Relaxed structures: P-3m1 CaCd2P2(0001) on P-3m1 MgO2H2(0001)

4 cells of CaCd2P2(0001) on 7 of MgO2H2(0001), with [2-1-10] along [5-4-10]; the film is strained by −3.5% and −3.5% in the plane and +2.5% along its normal. The learned potential PET-MAD placed the film on the substrate, for up to three pairs of terminations. DFT then relaxed up to 6 Å on each side of the interface, with the rest of the substrate held and the rest of the film rigid, and the same atoms of each slab alone.

The interface (16 Ca, 32 Cd, 56 H, 28 Mg, 56 O and 32 P atoms), relaxed in r2SCAN+rVV10:
220
Lattice="-1.5599 8.1053 0 -6.2395 -5.4035 0 0 0 60.48" pbc="T T F"
H -6.228 -1.811 7.233
H -3.109 -1.811 7.233
H -4.668 0.891 7.233
H -1.549 0.891 7.233
H -6.228 3.593 7.233
H -3.109 3.593 7.233
H -1.549 6.295 7.233
O -6.234 -1.805 8.188
O -3.115 -1.805 8.188
O -4.675 0.896 8.188
O -1.555 0.896 8.188
O -6.234 3.598 8.188
O -3.115 3.598 8.188
O -1.555 6.3 8.188
Mg -4.675 -2.706 9.211
Mg -6.235 -0.004 9.211
Mg -3.115 -0.004 9.211
Mg -7.795 2.698 9.211
Mg -4.675 2.698 9.211
Mg -1.555 2.698 9.211
Mg -3.115 5.399 9.211
O -6.233 -3.607 10.257
O -4.673 -0.906 10.257
O -1.553 -0.906 10.257
O -6.233 1.796 10.257
O -3.113 1.796 10.257
O -4.673 4.498 10.257
O -1.553 4.498 10.257
H -6.237 -3.605 11.216
H -4.678 -0.904 11.216
H -1.558 -0.904 11.216
H -6.237 1.798 11.216
H -3.118 1.798 11.216
H -4.678 4.5 11.216
H -1.558 4.5 11.216
H -6.239 -1.801 11.837
H -3.12 -1.801 11.837
H -4.68 0.901 11.837
H -1.56 0.901 11.837
H -6.239 3.602 11.837
H -3.12 3.602 11.837
H -1.56 6.304 11.837
O -6.239 -1.801 12.802
O -3.12 -1.801 12.802
O -4.68 0.901 12.802
O -1.56 0.901 12.802
O -6.239 3.602 12.802
O -3.12 3.602 12.802
O -1.56 6.304 12.802
Mg -4.68 -2.702 13.84
Mg -6.239 0 13.84
Mg -3.12 0 13.84
Mg 0 0 13.84
Mg -4.68 2.702 13.84
Mg -1.56 2.702 13.84
Mg -3.12 5.404 13.84
O -6.239 -3.602 14.878
O -4.68 -0.901 14.878
O -1.56 -0.901 14.878
O -6.239 1.801 14.878
O -3.12 1.801 14.878
O -4.68 4.503 14.878
O -1.56 4.503 14.878
H -6.239 -3.602 15.843
H -4.68 -0.901 15.843
H -1.56 -0.901 15.843
H -6.239 1.801 15.843
H -3.12 1.801 15.843
H -4.68 4.503 15.843
H -1.56 4.503 15.843
H -6.239 -1.801 16.411
H -3.12 -1.801 16.411
H -4.68 0.901 16.411
H -1.56 0.901 16.411
H -6.239 3.602 16.411
H -3.12 3.602 16.411
H -1.56 6.304 16.411
O -6.239 -1.801 17.376
O -3.12 -1.801 17.376
O -4.68 0.901 17.376
O -1.56 0.901 17.376
O -6.239 3.602 17.376
O -3.12 3.602 17.376
O -1.56 6.304 17.376
Mg -4.68 -2.702 18.414
Mg -6.239 0 18.414
Mg -3.12 0 18.414
Mg 0 0 18.414
Mg -4.68 2.702 18.414
Mg -1.56 2.702 18.414
Mg -3.12 5.404 18.414
O -6.239 -3.602 19.451
O -4.68 -0.901 19.451
O -1.56 -0.901 19.451
O -6.239 1.801 19.451
O -3.12 1.801 19.451
O -4.68 4.503 19.451
O -1.56 4.503 19.451
H -6.226 -3.518 20.409
H -4.658 -0.912 20.412
H -1.538 -0.901 20.412
H -6.228 1.79 20.412
H -3.076 1.755 20.41
H -4.72 4.491 20.412
H -1.638 4.501 20.409
H -3.082 -1.821 21.015
H -6.277 -1.674 21.03
H -3.19 3.532 21.046
H -6.31 3.57 21.033
H -4.656 0.917 21.066
H -1.49 0.898 21.057
H -1.526 6.292 21.06
O -6.246 -1.769 21.986
O -3.116 -1.813 21.975
O -4.668 0.907 22.027
O -1.557 0.908 22.016
O -6.255 3.595 21.992
O -3.137 3.583 22.005
O -1.558 6.301 22.021
Mg -4.681 -2.708 23.007
Mg -3.136 -0.031 23.023
Mg -4.69 2.697 23.047
Mg -1.553 2.732 22.995
Mg -3.126 5.414 23.041
Mg -6.249 0.006 23.098
Mg -7.789 2.704 23.084
O -6.27 -3.57 24.096
O -4.684 -0.925 24.057
O -1.57 -0.884 24.068
O -6.218 1.81 24.076
O -4.681 4.484 24.053
O -1.59 4.481 24.112
O -3.038 1.757 24.227
H -2.304 1.353 24.719
H -6.131 -3.149 24.956
H -4.646 -0.994 25.016
H -1.547 -0.808 25.03
H -6.179 1.748 25.04
H -2.05 4.34 24.952
H -4.74 4.388 25.008
Cd -3.678 2.033 26.548
Cd -5.997 -4.752 26.821
Cd -6.785 -0.64 26.781
Cd -2.854 -2.014 26.911
P -5.229 -2.469 27.471
P -2.111 0.263 27.512
P -5.962 1.583 27.515
P -2.883 4.238 27.502
Ca -4.431 -0.197 29.276
Ca -1.33 2.485 29.27
Ca -5.201 3.817 29.277
Ca -2.086 6.534 29.283
P -5.99 -4.715 30.989
P -2.872 -2.015 30.986
P -6.77 -0.664 30.991
P -3.65 2.038 31.001
Cd -5.212 -2.468 31.902
Cd -2.092 0.234 31.902
Cd -5.992 1.584 31.902
Cd -2.872 4.286 31.902
Cd -5.99 -4.718 33.822
Cd -2.871 -2.016 33.822
Cd -6.77 -0.665 33.822
Cd -3.651 2.036 33.822
P -5.21 -2.467 34.743
P -2.091 0.235 34.743
P -5.99 1.586 34.743
P -2.871 4.287 34.743
Ca -4.432 -0.217 36.457
Ca -1.312 2.485 36.457
Ca -5.212 3.836 36.457
Ca -2.092 6.538 36.457
P -5.992 -4.719 38.172
P -2.872 -2.017 38.172
P -6.772 -0.666 38.172
P -3.652 2.035 38.172
Cd -5.212 -2.468 39.091
Cd -2.092 0.234 39.091
Cd -5.992 1.584 39.091
Cd -2.872 4.286 39.091
Cd -5.99 -4.718 41.011
Cd -2.871 -2.016 41.011
Cd -6.77 -0.665 41.011
Cd -3.651 2.036 41.011
P -5.21 -2.467 41.932
P -2.091 0.235 41.932
P -5.99 1.586 41.932
P -2.871 4.287 41.932
Ca -4.432 -0.217 43.646
Ca -1.312 2.485 43.646
Ca -5.212 3.836 43.646
Ca -2.092 6.538 43.646
P -5.992 -4.719 45.361
P -2.872 -2.017 45.361
P -6.772 -0.666 45.361
P -3.652 2.035 45.361
Cd -5.212 -2.468 46.28
Cd -2.092 0.234 46.28
Cd -5.992 1.584 46.28
Cd -2.872 4.286 46.28
Cd -5.99 -4.718 48.201
Cd -2.871 -2.016 48.201
Cd -6.77 -0.665 48.201
Cd -3.651 2.036 48.201
P -5.21 -2.467 49.099
P -2.091 0.235 49.099
P -5.99 1.585 49.099
P -2.871 4.287 49.099
Ca -4.431 -0.216 50.796
Ca -1.311 2.486 50.796
Ca -5.211 3.837 50.796
Ca -2.091 6.538 50.796
P -5.992 -4.717 52.596
P -2.872 -2.015 52.596
P -6.772 -0.664 52.596
P -3.652 2.037 52.596
Cd -5.212 -2.466 53.259
Cd -2.092 0.236 53.259
Cd -5.992 1.586 53.259
Cd -2.872 4.288 53.259

The strained slab of P-3m1 CaCd2P2(0001) alone (16 Ca, 32 Cd and 32 P atoms), relaxed in r2SCAN+rVV10:
80
Lattice="-1.5599 8.1053 0 -6.2395 -5.4035 0 0 0 40.32" pbc="T T F"
Cd -5.993 -4.727 6.928
Cd -2.874 -2.025 6.928
Cd -6.773 -0.674 6.928
Cd -3.654 2.028 6.928
P -5.215 -2.478 7.605
P -2.095 0.223 7.605
P -5.995 1.574 7.605
P -2.875 4.276 7.605
Ca -4.433 -0.222 9.393
Ca -1.313 2.48 9.393
Ca -5.213 3.831 9.393
Ca -2.093 6.533 9.393
P -5.99 -4.72 11.104
P -2.87 -2.018 11.104
P -6.77 -0.667 11.104
P -3.65 2.035 11.104
Cd -5.211 -2.472 12.011
Cd -2.092 0.23 12.011
Cd -5.991 1.581 12.011
Cd -2.872 4.283 12.011
Cd -5.99 -4.721 13.932
Cd -2.87 -2.02 13.932
Cd -6.77 -0.669 13.932
Cd -3.65 2.033 13.932
P -5.21 -2.47 14.853
P -2.09 0.231 14.853
P -5.99 1.582 14.853
P -2.87 4.284 14.853
Ca -4.431 -0.22 16.566
Ca -1.312 2.482 16.566
Ca -5.211 3.833 16.566
Ca -2.091 6.534 16.566
P -5.992 -4.722 18.282
P -2.872 -2.021 18.282
P -6.771 -0.67 18.282
P -3.652 2.032 18.282
Cd -5.211 -2.472 19.2
Cd -2.092 0.23 19.2
Cd -5.991 1.581 19.2
Cd -2.872 4.283 19.2
Cd -5.99 -4.721 21.121
Cd -2.87 -2.02 21.121
Cd -6.77 -0.669 21.121
Cd -3.65 2.033 21.121
P -5.21 -2.47 22.042
P -2.09 0.231 22.042
P -5.99 1.582 22.042
P -2.87 4.284 22.042
Ca -4.431 -0.22 23.755
Ca -1.312 2.482 23.755
Ca -5.211 3.833 23.755
Ca -2.091 6.534 23.755
P -5.992 -4.722 25.471
P -2.872 -2.021 25.471
P -6.771 -0.67 25.471
P -3.652 2.032 25.471
Cd -5.211 -2.472 26.39
Cd -2.092 0.23 26.39
Cd -5.991 1.581 26.39
Cd -2.872 4.283 26.39
Cd -5.99 -4.721 28.31
Cd -2.87 -2.02 28.31
Cd -6.77 -0.669 28.31
Cd -3.65 2.033 28.31
P -5.21 -2.47 29.209
P -2.09 0.231 29.209
P -5.99 1.582 29.209
P -2.87 4.284 29.209
Ca -4.431 -0.219 30.905
Ca -1.311 2.482 30.905
Ca -5.211 3.833 30.905
Ca -2.091 6.535 30.905
P -5.992 -4.721 32.706
P -2.872 -2.019 32.706
P -6.772 -0.668 32.706
P -3.652 2.034 32.706
Cd -5.211 -2.47 33.369
Cd -2.092 0.232 33.369
Cd -5.991 1.583 33.369
Cd -2.872 4.285 33.369
